Relaxed structures from a DFT study of HO2 adsorbed on α-cristobalite SiO2(101) with 4.9 single silanols per nm²

They can include metastable forms and reference structures, such as a clean host or a free molecule. Learned potentials proposed many of the starting structures, and made any amorphous part.

A slab (H17O66Si32, net moment 1 μB), relaxed in r2SCAN+rVV10 with the first 40 atoms held:
115
Lattice="12.8567 0 0 -2.0524 12.6918 0 0 0 25" pbc="T T F"
H 7.08 2.814 5
H 3.353 5.987 5
H -0.375 9.16 5
H 8.755 12.333 5
H 1.73 0.184 5.474
H 10.859 3.357 5.474
H 7.132 6.53 5.474
H 3.405 9.703 5.474
O 5.86 1.102 6.332
O 2.133 4.275 6.332
O 11.262 7.448 6.332
O 7.535 10.621 6.332
Si 6.589 2.542 6.355
Si 2.862 5.715 6.355
Si -0.866 8.888 6.355
Si 8.264 12.061 6.355
Si 2.254 0.294 6.843
O 9.267 0.518 6.773
Si 11.383 3.467 6.843
O 5.539 3.691 6.773
Si 7.656 6.64 6.843
O 1.812 6.864 6.773
Si 3.929 9.813 6.843
O 10.941 10.037 6.773
O 0 2.816 6.898
O 9.129 5.989 6.898
O 5.402 9.162 6.898
O 1.675 12.335 6.898
Si 5.232 0.017 7.345
O 2.383 1.84 7.29
Si 1.505 3.19 7.345
O 11.512 5.013 7.29
Si 10.634 6.363 7.345
O 7.785 8.186 7.29
Si 6.907 9.536 7.345
O 4.058 11.358 7.29
O 7.806 2.577 7.414
O 4.078 5.75 7.414
O 0.351 8.923 7.414
O 9.48 12.096 7.414
Si 1.654 8.067 7.849
Si 10.78 11.236 7.85
Si 9.106 1.72 7.855
O 10.409 2.674 7.865
Si 5.372 4.891 7.851
O 6.68 5.84 7.865
O 2.953 9.025 7.861
O -0.777 12.195 7.864
O 5.266 0.668 8.818
O 1.499 3.831 8.826
O 10.665 6.973 8.839
O 6.935 10.179 8.823
O 5.121 4.32 9.34
O 1.485 7.495 9.346
O 10.591 10.641 9.341
O 8.93 1.162 9.365
O 5.524 8.483 10.239
O 1.727 11.705 10.205
Si 4.582 0.418 10.252
O 0.061 2.209 10.304
Si 0.853 3.629 10.286
O 9.182 5.346 10.277
Si 10.008 6.741 10.292
Si 6.278 9.916 10.268
O 3.568 1.627 10.586
O -0.148 4.838 10.64
O 9.003 7.97 10.602
O 5.244 11.11 10.606
Si 9.371 1.359 10.912
Si 5.641 4.495 10.862
Si 1.969 7.733 10.874
Si 11.076 10.855 10.87
O 7.109 3.845 10.992
O 3.434 7.109 11.13
O -0.306 10.259 11.119
O 10.85 0.761 11.184
O 2.104 9.306 11.223
O -1.671 12.434 11.205
O 9.474 2.917 11.332
O 5.79 6.052 11.265
Si 1.238 10.659 11.349
O 5.737 0.411 11.384
Si 12.408 1.107 11.367
O 2.039 3.63 11.381
Si 8.615 4.289 11.366
O 11.148 6.748 11.436
Si 4.987 7.449 11.377
O 7.443 9.953 11.391
Si 3.333 2.739 11.742
Si 8.763 9.086 11.749
Si 5.002 12.236 11.746
O 8.324 0.545 11.836
O 4.623 3.709 11.848
Si -0.335 5.961 11.812
O 0.898 7.003 11.823
O 10.029 10.093 11.837
O 8.716 5.02 12.814
O 5.224 8.133 12.837
O 1.453 11.356 12.809
O -0.22 1.69 12.892
O 2.936 1.994 13.138
H 0.696 1.866 13.164
H 6.128 8.084 13.178
O 8.414 8.364 13.166
H 2.349 11.297 13.168
O 4.647 11.521 13.164
H 3.296 1.113 13.291
O -0.379 5.321 13.282
H 8.815 7.503 13.332
H 5.024 10.651 13.333
H 11.824 4.65 13.533
H 9.023 4.488 13.563
H 11.391 2.001 13.868
O 10.524 2.261 14.313
O 10.515 3.579 14.277

A slab (H17O66Si32, net moment 1 μB), relaxed in r2SCAN+rVV10 with the first 40 atoms held:
115
Lattice="12.8567 0 0 -2.0524 12.6918 0 0 0 25" pbc="T T F"
H 7.08 2.814 5
H 3.353 5.987 5
H -0.375 9.16 5
H 8.755 12.333 5
H 1.73 0.184 5.474
H 10.859 3.357 5.474
H 7.132 6.53 5.474
H 3.405 9.703 5.474
O 5.86 1.102 6.332
O 2.133 4.275 6.332
O 11.262 7.448 6.332
O 7.535 10.621 6.332
Si 6.589 2.542 6.355
Si 2.862 5.715 6.355
Si -0.866 8.888 6.355
Si 8.264 12.061 6.355
Si 2.254 0.294 6.843
O 9.267 0.518 6.773
Si 11.383 3.467 6.843
O 5.539 3.691 6.773
Si 7.656 6.64 6.843
O 1.812 6.864 6.773
Si 3.929 9.813 6.843
O 10.941 10.037 6.773
O 0 2.816 6.898
O 9.129 5.989 6.898
O 5.402 9.162 6.898
O 1.675 12.335 6.898
Si 5.232 0.017 7.345
O 2.383 1.84 7.29
Si 1.505 3.19 7.345
O 11.512 5.013 7.29
Si 10.634 6.363 7.345
O 7.785 8.186 7.29
Si 6.907 9.536 7.345
O 4.058 11.358 7.29
O 7.806 2.577 7.414
O 4.078 5.75 7.414
O 0.351 8.923 7.414
O 9.48 12.096 7.414
Si 9.109 1.72 7.849
O 10.408 2.679 7.861
Si 5.378 4.89 7.85
O 6.677 5.849 7.864
Si 1.651 8.066 7.855
O 2.955 9.02 7.865
Si 10.774 11.237 7.851
O -0.774 12.186 7.865
O 5.265 0.628 8.838
O 1.532 3.833 8.823
O 10.667 7.014 8.818
O 6.9 10.176 8.826
O 8.941 1.149 9.347
O 5.188 4.296 9.342
O 10.523 10.666 9.34
O 1.476 7.509 9.365
O 0.117 2.14 10.241
O 9.178 5.362 10.206
Si 4.605 0.396 10.29
Si 0.874 3.571 10.268
Si 9.982 6.766 10.252
O 5.462 8.555 10.306
Si 6.254 9.976 10.287
O 1.726 11.693 10.274
O 3.599 1.625 10.596
O -0.158 4.767 10.607
O 8.969 7.975 10.585
O 5.253 11.185 10.64
Si 9.422 1.389 10.876
Si 5.671 4.509 10.872
Si 1.915 7.708 10.912
Si 11.042 10.842 10.863
O -0.347 10.192 10.994
O 10.886 0.764 11.135
O 7.147 3.914 11.122
O 9.556 2.962 11.222
O 5.78 6.088 11.209
O 3.393 7.108 11.186
O 2.019 9.266 11.33
O -1.666 12.4 11.264
O 5.743 0.402 11.436
Si 12.439 1.105 11.379
O 2.039 3.607 11.391
Si 8.691 4.315 11.35
O 11.136 6.758 11.385
Si 4.951 7.453 11.369
O 7.44 9.978 11.382
Si 1.159 10.638 11.364
Si 3.358 2.737 11.748
Si -0.402 5.894 11.746
Si 8.734 9.086 11.742
O 8.349 0.66 11.823
O 4.624 3.744 11.838
O 0.866 6.896 11.837
O 10.023 10.057 11.848
Si 5.065 12.308 11.811
O -0.179 1.788 12.839
O 8.907 5.011 12.809
O 1.264 11.371 12.811
O 5.18 8.037 12.894
O 8.337 8.341 13.137
H 0.727 1.744 13.177
O 3.008 2.008 13.16
H 9.803 4.954 13.168
O -0.756 5.179 13.165
H 6.095 8.217 13.166
H 3.4 1.141 13.318
H -0.377 4.31 13.336
H 8.695 7.459 13.288
O 5.021 11.667 13.281
H 4.366 10.997 13.533
H 1.569 10.839 13.562
H 3.936 8.351 13.869
O 3.069 8.611 14.316
O 3.057 9.929 14.279

A slab (H17O66Si32, net moment 1 μB), relaxed in r2SCAN+rVV10 with the first 40 atoms held:
115
Lattice="12.8567 0 0 -2.0524 12.6918 0 0 0 25" pbc="T T F"
H 7.08 2.814 5
H 3.353 5.987 5
H -0.375 9.16 5
H 8.755 12.333 5
H 1.73 0.184 5.474
H 10.859 3.357 5.474
H 7.132 6.53 5.474
H 3.405 9.703 5.474
O 5.86 1.102 6.332
O 2.133 4.275 6.332
O 11.262 7.448 6.332
O 7.535 10.621 6.332
Si 6.589 2.542 6.355
Si 2.862 5.715 6.355
Si -0.866 8.888 6.355
Si 8.264 12.061 6.355
Si 2.254 0.294 6.843
O 9.267 0.518 6.773
Si 11.383 3.467 6.843
O 5.539 3.691 6.773
Si 7.656 6.64 6.843
O 1.812 6.864 6.773
Si 3.929 9.813 6.843
O 10.941 10.037 6.773
O 0 2.816 6.898
O 9.129 5.989 6.898
O 5.402 9.162 6.898
O 1.675 12.335 6.898
Si 5.232 0.017 7.345
O 2.383 1.84 7.29
Si 1.505 3.19 7.345
O 11.512 5.013 7.29
Si 10.634 6.363 7.345
O 7.785 8.186 7.29
Si 6.907 9.536 7.345
O 4.058 11.358 7.29
O 7.806 2.577 7.414
O 4.078 5.75 7.414
O 0.351 8.923 7.414
O 9.48 12.096 7.414
Si 9.105 1.722 7.858
O 10.411 2.672 7.863
Si 5.373 4.891 7.85
O 6.68 5.843 7.865
Si 1.651 8.065 7.852
O 2.953 9.021 7.864
Si 10.78 11.238 7.857
O -0.774 12.192 7.863
O 5.251 0.653 8.825
O 1.543 3.832 8.82
O 10.672 6.981 8.834
O 6.926 10.168 8.828
O 5.132 4.316 9.338
O 8.909 1.193 9.374
O 1.461 7.491 9.351
O 10.586 10.687 9.366
O 0.089 2.134 10.204
Si 0.864 3.557 10.247
O 9.181 5.317 10.219
O 5.476 8.492 10.242
O 1.747 11.667 10.234
Si 4.579 0.396 10.264
Si 9.988 6.72 10.269
Si 6.261 9.91 10.272
O 3.553 1.596 10.602
O -0.174 4.752 10.571
O 8.986 7.944 10.589
O 5.247 11.119 10.613
Si 9.364 1.385 10.92
Si 5.633 4.5 10.866
Si 1.931 7.692 10.889
Si 11.044 10.875 10.911
O 7.103 3.866 11.031
O 10.846 0.791 11.147
O 3.402 7.088 11.139
O -0.333 10.282 11.15
O 5.768 6.061 11.261
O 2.029 9.253 11.283
O -1.716 12.436 11.326
O 5.738 0.416 11.39
Si 12.396 1.144 11.375
O 9.462 2.937 11.371
O 2.008 3.588 11.387
Si 8.616 4.316 11.372
O 11.14 6.709 11.412
Si 4.954 7.45 11.379
O 7.424 9.918 11.397
Si 1.217 10.644 11.384
Si 3.326 2.719 11.749
Si -0.373 5.87 11.722
O 8.326 0.555 11.843
O 4.598 3.713 11.831
O 0.874 6.888 11.818
Si 8.743 9.047 11.752
O 10.002 10.061 11.843
Si 5.007 12.247 11.753
O -0.227 1.912 12.802
O 8.74 5.142 12.757
O 5.181 8.129 12.842
O 1.452 11.343 12.838
H -0.438 4.11 13.094
O -0.572 5.07 13.146
O 8.416 8.284 13.15
H 0.664 1.833 13.174
O 2.964 2.002 13.164
H 8.66 7.349 13.196
H 6.08 8.075 13.194
H 2.354 11.292 13.184
O 4.646 11.534 13.172
H 3.334 1.128 13.333
H 5.049 10.681 13.364
H 9.145 4.779 13.576
H 11.408 5.273 14.553
O 9.768 4.647 15.18
O 10.936 5.208 15.434

A slab (H17O66Si32, net moment 1 μB), relaxed in r2SCAN+rVV10 with the first 40 atoms held:
115
Lattice="12.8567 0 0 -2.0524 12.6918 0 0 0 25" pbc="T T F"
H 7.08 2.814 5
H 3.353 5.987 5
H -0.375 9.16 5
H 8.755 12.333 5
H 1.73 0.184 5.474
H 10.859 3.357 5.474
H 7.132 6.53 5.474
H 3.405 9.703 5.474
O 5.86 1.102 6.332
O 2.133 4.275 6.332
O 11.262 7.448 6.332
O 7.535 10.621 6.332
Si 6.589 2.542 6.355
Si 2.862 5.715 6.355
Si -0.866 8.888 6.355
Si 8.264 12.061 6.355
Si 2.254 0.294 6.843
O 9.267 0.518 6.773
Si 11.383 3.467 6.843
O 5.539 3.691 6.773
Si 7.656 6.64 6.843
O 1.812 6.864 6.773
Si 3.929 9.813 6.843
O 10.941 10.037 6.773
O 0 2.816 6.898
O 9.129 5.989 6.898
O 5.402 9.162 6.898
O 1.675 12.335 6.898
Si 5.232 0.017 7.345
O 2.383 1.84 7.29
Si 1.505 3.19 7.345
O 11.512 5.013 7.29
Si 10.634 6.363 7.345
O 7.785 8.186 7.29
Si 6.907 9.536 7.345
O 4.058 11.358 7.29
O 7.806 2.577 7.414
O 4.078 5.75 7.414
O 0.351 8.923 7.414
O 9.48 12.096 7.414
Si 9.098 1.718 7.846
Si 5.383 4.894 7.85
Si 10.779 11.235 7.85
O 10.412 2.662 7.869
O 6.681 5.852 7.861
Si 1.651 8.065 7.855
O 2.952 9.021 7.861
O -0.779 12.197 7.867
O 5.241 0.661 8.825
O 10.667 7.02 8.813
O 6.953 10.194 8.814
O 1.504 3.779 8.854
O 8.836 1.144 9.332
O 10.584 10.646 9.343
O 5.23 4.322 9.351
O 1.476 7.489 9.354
O 9.32 5.285 10.232
O 5.495 8.519 10.196
Si 4.599 0.421 10.284
Si 0.915 3.6 10.345
Si 10.035 6.738 10.265
Si 6.285 9.929 10.252
O 1.742 11.707 10.258
O 0.106 2.186 10.42
O 8.966 7.9 10.611
O 5.265 11.127 10.596
O 3.607 1.639 10.657
O -0.087 4.813 10.687
Si 9.358 1.31 10.849
O 10.829 0.634 10.946
Si 5.747 4.56 10.87
Si 1.98 7.712 10.881
Si 11.078 10.802 10.875
O 7.216 3.942 11.113
O 3.453 7.091 11.107
O -0.297 10.219 11.088
O 5.863 6.129 11.228
O 2.109 9.284 11.233
Si 12.337 1.01 11.305
O 9.558 2.856 11.262
Si 4.996 7.484 11.345
O -1.686 12.375 11.274
O 5.777 0.417 11.388
O 2.105 3.608 11.435
Si 8.772 4.267 11.376
O 11.207 6.812 11.368
O 7.447 9.925 11.377
Si 1.237 10.635 11.371
Si 8.747 9.037 11.745
O 8.357 0.532 11.845
Si 3.457 2.783 11.8
O 4.697 3.812 11.833
Si -0.34 5.967 11.813
O 10.039 10.011 11.825
Si 5.026 12.23 11.759
O 0.946 6.952 11.86
O 9.015 4.942 12.835
O 5.214 8.184 12.802
O 1.375 11.289 12.85
O 12.246 1.569 12.925
H 9.923 4.92 13.175
O -0.728 5.343 13.242
H 6.111 8.123 13.161
O 8.376 8.345 13.17
H 2.266 11.362 13.214
O 4.686 11.496 13.167
O 3.387 2.159 13.292
H 4.995 10.59 13.286
H 2.93 1.319 13.39
O 0.639 1.598 13.405
H 8.799 7.507 13.387
H -0.051 4.888 13.807
H 0.856 3.083 14.518
H 1.945 4.149 14.58
O 1.005 4.019 14.739
